Relaxed structures: P6/mmm ScB2(10-11) on Pm-3m RuAl(110)

8 cells of ScB2(10-11) on 9 of RuAl(110), with [10-1-2] along [2-21]; the film is strained by +0.5% and +0.2% in the plane and +0.1% along its normal. The learned potential PET-MAD placed the film on the substrate, for up to three pairs of terminations. DFT then relaxed up to 6 Å on each side of the interface, with the rest of the substrate held and the rest of the film rigid, and the same atoms of each slab alone.

The interface (54 Al, 96 B, 54 Ru and 48 Sc atoms), relaxed in r2SCAN+rVV10:
252
Lattice="2.9786 8.4249 0 -11.9146 4.2124 0 0 0 38.4" pbc="T T F"
Ru -2.975 2.103 7.396
Ru 0.003 2.103 7.396
Al -10.422 4.21 7.429
Al -7.444 4.21 7.429
Al -4.465 4.21 7.429
Al -1.486 4.21 7.429
Ru -8.933 6.316 7.396
Ru -5.954 6.316 7.396
Ru -2.975 6.316 7.396
Ru 0.003 6.316 7.396
Al -10.422 8.422 7.429
Al -7.444 8.422 7.429
Al -4.465 8.422 7.429
Al -1.486 8.422 7.429
Al 1.493 8.422 7.429
Ru -8.933 10.528 7.396
Ru -5.954 10.528 7.396
Ru -2.975 10.528 7.396
Al -4.466 2.102 9.467
Al -1.487 2.102 9.467
Ru -8.934 4.208 9.501
Ru -5.955 4.208 9.501
Ru -2.977 4.208 9.501
Ru 0.002 4.208 9.501
Al -10.423 6.315 9.467
Al -7.445 6.315 9.467
Al -4.466 6.315 9.467
Al -1.487 6.315 9.467
Al 1.491 6.315 9.467
Ru -8.934 8.421 9.501
Ru -5.955 8.421 9.501
Ru -2.977 8.421 9.501
Ru 0.002 8.421 9.501
Al -7.445 10.527 9.467
Al -4.466 10.527 9.467
Ru -8.934 12.633 9.501
Ru -5.956 2.105 11.571
Ru -2.977 2.105 11.571
Ru 0.002 2.105 11.571
Al -10.424 4.211 11.586
Al -7.445 4.211 11.586
Al -4.467 4.211 11.586
Al -1.488 4.211 11.586
Ru -8.934 6.317 11.571
Ru -5.956 6.317 11.571
Ru -2.977 6.317 11.571
Ru 0.002 6.317 11.571
Al -10.424 8.423 11.586
Al -7.445 8.423 11.586
Al -4.467 8.423 11.586
Al -1.488 8.423 11.586
Al 1.491 8.423 11.586
Ru -8.934 10.53 11.571
Ru -5.956 10.53 11.571
Al -4.493 2.109 13.65
Al -1.497 2.097 13.633
Al -1.503 6.313 13.641
Al 1.489 6.315 13.638
Ru -11.902 4.207 13.665
Ru -8.915 4.226 13.704
Ru -5.965 4.226 13.727
Ru -3.001 4.215 13.691
Ru -0.005 4.202 13.651
Al -10.387 6.32 13.664
Al -7.429 6.328 13.708
Al -4.497 6.328 13.67
Ru -8.911 8.429 13.686
Ru -5.955 8.439 13.719
Ru -2.996 8.432 13.71
Ru -0.02 8.415 13.66
Al -7.402 10.542 13.687
Al -4.481 10.539 13.693
Ru -2.994 2.088 15.701
Ru 0.008 2.102 15.694
Al 1.475 4.189 15.739
Ru -3.002 6.317 15.736
Ru -0.002 6.288 15.702
Al 1.453 8.401 15.714
Ru -8.938 10.523 15.733
Ru -5.955 2.116 15.799
Al -10.423 4.213 15.798
Al -1.513 4.187 15.763
Ru -8.914 6.317 15.823
Al -1.498 8.398 15.798
Al -4.484 4.218 15.861
Al -7.426 4.255 15.89
Ru -5.935 6.365 15.865
Al -7.432 8.459 15.856
Al -4.471 8.463 15.889
Ru -5.935 10.569 15.855
Al -1.502 2.071 17.58
Al -1.495 6.249 17.58
Al -4.391 1.996 17.656
Al 1.46 6.279 17.672
Al -10.519 6.273 17.75
Al -4.31 6.28 17.782
Al -7.419 6.473 17.848
Al -7.596 10.596 17.781
Al -4.311 10.628 17.847
Ru -9.149 8.378 17.946
Ru 2.767 8.454 17.89
Ru -9.032 4.208 18.035
Ru -0.134 4.209 18.021
Ru -2.989 4.004 18.229
Ru -0.054 8.252 18.156
Ru -5.967 8.684 18.221
Ru -5.949 4.413 18.295
Ru -2.943 8.4 18.258
B -1.22 3.855 19.831
B -4.196 4.859 19.84
B -10.013 7.034 19.831
B 1.816 7.556 19.777
B -7.092 5.758 19.914
B -1.235 8.558 19.872
B -4.166 9.502 19.852
B -7.027 10.597 19.91
Sc -10.9 4.591 20.125
Sc -1.985 1.5 20.19
Sc -5.022 2.506 20.221
Sc 1.012 5.16 20.205
Sc -2.024 6.218 20.193
Sc -7.918 8.28 20.172
Sc -7.92 3.507 20.262
Sc -5.004 7.218 20.255
B 0.195 2.836 20.478
B -2.843 3.847 20.522
B -8.773 5.857 20.486
B 0.174 7.568 20.504
B -5.807 9.537 20.535
B -8.745 10.657 20.503
B -5.822 4.817 20.57
B -2.853 8.54 20.554
B -0.214 1.709 21.928
B -0.227 6.447 21.936
B -3.213 2.752 21.951
B -6.176 3.778 22.014
B -9.156 4.857 21.978
B -3.207 7.477 21.986
B -6.183 8.528 22.003
B -9.146 9.604 21.96
Sc -1.058 4.085 22.288
Sc -4.042 5.128 22.307
Sc -7.023 6.165 22.309
Sc -9.993 7.224 22.27
Sc 1.927 7.768 22.265
Sc -1.064 8.824 22.298
Sc -4.042 9.848 22.309
Sc -7.016 10.91 22.31
B -1.888 1.72 22.665
B -4.874 2.759 22.704
B -7.854 3.811 22.718
B -10.829 4.876 22.671
B 1.091 5.408 22.673
B -1.894 6.451 22.679
B -4.876 7.495 22.717
B -7.854 8.551 22.698
B 0.715 4.359 24.098
B -2.263 5.402 24.094
B -5.245 6.45 24.11
B -8.228 7.513 24.108
B 0.719 9.094 24.091
B -2.263 10.138 24.106
B -5.246 11.192 24.112
B -8.226 12.258 24.101
Sc -0.119 1.995 24.438
Sc -3.098 3.044 24.447
Sc -9.059 5.152 24.45
Sc -0.119 6.732 24.443
Sc -9.056 9.893 24.448
Sc -6.078 4.094 24.459
Sc -3.099 7.781 24.455
Sc -6.08 8.835 24.454
B -0.96 4.356 24.817
B -3.938 5.409 24.817
B -6.917 6.462 24.817
B -9.895 7.515 24.817
B 2.019 8.041 24.817
B -0.96 9.095 24.817
B -3.938 10.148 24.817
B -6.917 11.201 24.817
B -1.33 3.308 26.255
B -4.309 4.361 26.255
B -7.287 5.414 26.255
B -10.266 6.468 26.255
B 1.649 6.994 26.255
B -1.33 8.047 26.255
B -4.309 9.1 26.255
B -7.287 10.153 26.255
Sc -2.164 0.953 26.61
Sc -5.143 2.006 26.61
Sc -8.121 3.059 26.61
Sc -11.1 4.113 26.61
Sc 0.815 4.639 26.61
Sc -2.164 5.692 26.61
Sc -5.142 6.745 26.61
Sc -8.121 7.798 26.61
B -0.022 2.264 26.962
B -3.001 3.317 26.962
B -5.98 4.37 26.962
B -8.958 5.423 26.962
B -0.022 7.003 26.962
B -3.001 8.056 26.962
B -5.98 9.109 26.962
B -8.958 10.162 26.962
B -0.386 1.237 28.418
B -3.364 2.29 28.418
B -6.343 3.343 28.418
B -9.321 4.396 28.418
B -0.386 5.976 28.418
B -3.364 7.029 28.418
B -6.343 8.082 28.418
B -9.322 9.135 28.418
Sc -1.222 3.613 28.705
Sc -4.2 4.666 28.705
Sc -7.179 5.719 28.705
Sc -10.158 6.772 28.705
Sc 1.757 7.299 28.705
Sc -1.221 8.352 28.705
Sc -4.2 9.405 28.705
Sc -7.179 10.458 28.705
B -2.049 1.266 29.127
B -5.028 2.319 29.127
B -8.007 3.372 29.127
B -10.985 4.425 29.127
B 0.929 4.952 29.127
B -2.049 6.005 29.127
B -5.028 7.058 29.127
B -8.007 8.111 29.127
B 0.541 3.848 30.598
B -2.437 4.901 30.598
B -5.416 5.954 30.598
B -8.395 7.007 30.598
B 0.541 8.587 30.598
B -2.437 9.64 30.598
B -5.416 10.693 30.598
B -8.395 11.746 30.598
Sc -0.287 1.511 30.956
Sc -3.266 2.564 30.956
Sc -6.245 3.617 30.956
Sc -9.223 4.671 30.956
Sc -0.287 6.25 30.956
Sc -3.266 7.303 30.956
Sc -6.245 8.357 30.956
Sc -9.223 9.41 30.956
B -1.137 3.839 31.053
B -4.116 4.892 31.053
B -7.094 5.945 31.053
B -10.073 6.998 31.053
B 1.842 7.525 31.053
B -1.137 8.578 31.053
B -4.116 9.631 31.053
B -7.094 10.684 31.053

The strained slab of P6/mmm ScB2(10-11) alone (96 B and 48 Sc atoms), relaxed in r2SCAN+rVV10:
144
Lattice="2.9786 8.4249 0 -11.9146 4.2124 0 0 0 25.6" pbc="T T F"
B -1.147 3.865 7.293
B -4.125 4.918 7.293
B -7.104 5.971 7.293
B -10.082 7.024 7.293
B 1.832 7.551 7.293
B -1.146 8.604 7.293
B -4.125 9.657 7.293
B -7.104 10.71 7.293
Sc -1.997 1.459 7.37
Sc -4.976 2.512 7.37
Sc -7.954 3.565 7.37
Sc -10.933 4.618 7.37
Sc 0.982 5.145 7.37
Sc -1.997 6.198 7.37
Sc -4.976 7.251 7.37
Sc -7.954 8.304 7.37
B 0.155 2.806 7.767
B -2.824 3.859 7.767
B -5.803 4.912 7.767
B -8.781 5.965 7.767
B 0.155 7.545 7.767
B -2.824 8.598 7.767
B -5.803 9.651 7.767
B -8.781 10.704 7.767
B -0.239 1.693 9.211
B -3.217 2.746 9.211
B -6.196 3.799 9.211
B -9.175 4.852 9.211
B -0.239 6.432 9.211
B -3.218 7.485 9.211
B -6.196 8.538 9.211
B -9.175 9.591 9.211
Sc -1.064 4.098 9.616
Sc -4.043 5.151 9.616
Sc -7.021 6.204 9.616
Sc -10 7.258 9.616
Sc 1.915 7.784 9.616
Sc -1.064 8.837 9.616
Sc -4.043 9.89 9.616
Sc -7.021 10.943 9.616
B -1.904 1.723 9.922
B -4.882 2.776 9.922
B -7.861 3.829 9.922
B -10.84 4.883 9.922
B 1.075 5.409 9.922
B -1.904 6.462 9.922
B -4.882 7.515 9.922
B -7.861 8.568 9.922
B 0.707 4.368 11.367
B -2.272 5.421 11.367
B -5.25 6.474 11.367
B -8.229 7.527 11.367
B 0.707 9.107 11.367
B -2.272 10.16 11.367
B -5.25 11.213 11.367
B -8.229 12.266 11.367
Sc -0.128 2.006 11.705
Sc -3.107 3.059 11.705
Sc -6.085 4.112 11.705
Sc -9.064 5.165 11.705
Sc -0.128 6.745 11.705
Sc -3.107 7.798 11.705
Sc -6.085 8.851 11.705
Sc -9.064 9.904 11.705
B -0.965 4.377 12.082
B -3.944 5.43 12.082
B -6.923 6.483 12.082
B -9.901 7.536 12.082
B 2.013 8.062 12.082
B -0.965 9.116 12.082
B -3.944 10.169 12.082
B -6.923 11.222 12.082
B -1.336 3.329 13.52
B -4.314 4.382 13.52
B -7.293 5.435 13.52
B -10.272 6.489 13.52
B 1.643 7.015 13.52
B -1.336 8.068 13.52
B -4.314 9.121 13.52
B -7.293 10.174 13.52
Sc -2.17 0.974 13.875
Sc -5.148 2.027 13.875
Sc -8.127 3.081 13.875
Sc -11.106 4.134 13.875
Sc 0.809 4.66 13.875
Sc -2.17 5.713 13.875
Sc -5.148 6.766 13.875
Sc -8.127 7.819 13.875
B -0.028 2.285 14.227
B -3.007 3.338 14.227
B -5.985 4.391 14.227
B -8.964 5.444 14.227
B -0.028 7.024 14.227
B -3.007 8.077 14.227
B -5.985 9.13 14.227
B -8.964 10.183 14.227
B -0.391 1.258 15.683
B -3.37 2.311 15.683
B -6.349 3.364 15.683
B -9.327 4.417 15.683
B -0.391 5.997 15.683
B -3.37 7.05 15.683
B -6.349 8.103 15.683
B -9.327 9.156 15.683
Sc -1.227 3.634 15.97
Sc -4.206 4.687 15.97
Sc -7.185 5.74 15.97
Sc -10.163 6.794 15.97
Sc 1.751 7.32 15.97
Sc -1.227 8.373 15.97
Sc -4.206 9.426 15.97
Sc -7.185 10.479 15.97
B -2.055 1.287 16.392
B -5.034 2.34 16.392
B -8.012 3.393 16.392
B -10.991 4.446 16.392
B 0.924 4.973 16.392
B -2.055 6.026 16.392
B -5.034 7.079 16.392
B -8.012 8.132 16.392
B 0.536 3.869 17.863
B -2.443 4.922 17.863
B -5.422 5.975 17.863
B -8.4 7.028 17.863
B 0.536 8.608 17.863
B -2.443 9.661 17.863
B -5.422 10.714 17.863
B -8.4 11.767 17.863
Sc -0.293 1.532 18.221
Sc -3.272 2.586 18.221
Sc -6.25 3.639 18.221
Sc -9.229 4.692 18.221
Sc -0.293 6.271 18.221
Sc -3.272 7.324 18.221
Sc -6.25 8.378 18.221
Sc -9.229 9.431 18.221
B -1.143 3.86 18.318
B -4.122 4.913 18.318
B -7.1 5.966 18.318
B -10.079 7.019 18.318
B 1.836 7.546 18.318
B -1.143 8.599 18.318
B -4.122 9.652 18.318
B -7.1 10.705 18.318
